Relaxed point defects in Y3As2Te (P-3m1)

Each is one defect in a periodic cell, named by the atoms that it adds and removes. Nearby atoms may have rearranged, and its site needn't be the most stable one. Unless it was free, the lattice is the bulk crystal's, which may come from another functional.

One interstitial Be atom (As24BeTe12Y36), relaxed in r2SCAN+rVV10 with the lattice free:
73
Lattice="0 0 10.3776 12.4889 7.2105 0 -12.4889 7.2105 0" pbc="T T T"
Y -8.356 7.216 0.002
Y 0.002 7.161 0.002
Y 8.359 7.216 0.002
Be 0.002 2.391 0.801
As -1.958 1.259 1.639
As 1.961 1.259 1.639
As 0.002 4.653 1.639
As -4.214 4.825 1.685
As 4.217 4.825 1.685
As -6.26 8.417 1.657
As -2.087 8.376 1.657
As 2.09 8.376 1.657
As 6.263 8.417 1.657
As 0.002 11.944 1.685
As -4.138 12.01 1.657
As 4.141 12.01 1.657
Y -4.139 2.4 3.149
Y 4.142 2.4 3.149
Y -2.077 5.972 3.149
Y 2.08 5.972 3.149
Y -2.061 13.221 3.149
Y 2.064 13.221 3.149
Y -6.285 6.02 3.17
Y 6.288 6.02 3.17
Y -4.161 9.601 3.157
Y 0.002 9.553 3.17
Y 4.165 9.601 3.157
Y 0.002 2.391 3.479
Te -8.356 7.216 5.189
Te -4.161 7.195 5.169
Te 0.002 7.162 5.189
Te 4.164 7.195 5.169
Te 8.359 7.216 5.189
Te -6.245 10.804 5.169
Te -2.078 10.804 5.169
Te 2.081 10.804 5.169
Te 6.248 10.804 5.169
Te -2.137 3.625 5.253
Te 2.14 3.625 5.253
Te 0.002 14.342 5.253
Y -4.211 4.823 7.222
Y 0.002 4.784 7.248
Y 4.214 4.823 7.222
Y -10.415 8.405 7.248
Y -6.237 8.4 7.195
Y -2.084 8.404 7.195
Y 2.087 8.404 7.195
Y 6.24 8.4 7.195
Y 10.418 8.405 7.248
Y 0.002 11.948 7.222
Y -4.163 11.999 7.195
Y 4.166 11.999 7.195
As -6.278 6.016 8.72
As -2.096 6.024 8.695
As 2.099 6.024 8.695
As 6.281 6.016 8.72
As -8.292 9.601 8.695
As -4.161 9.601 8.704
As 0.002 9.56 8.72
As 4.165 9.601 8.704
As 8.295 9.601 8.695
As -2.096 13.178 8.695
As 2.1 13.178 8.695
As 0.002 2.391 8.868
Y -2.264 3.699 10.331
Y 2.267 3.699 10.331
Y 0.002 14.195 10.331
Y -4.185 7.209 10.372
Y 4.188 7.209 10.372
Y -6.221 10.818 10.372
Y -2.078 10.777 10.372
Y 2.081 10.777 10.372
Y 6.224 10.818 10.372
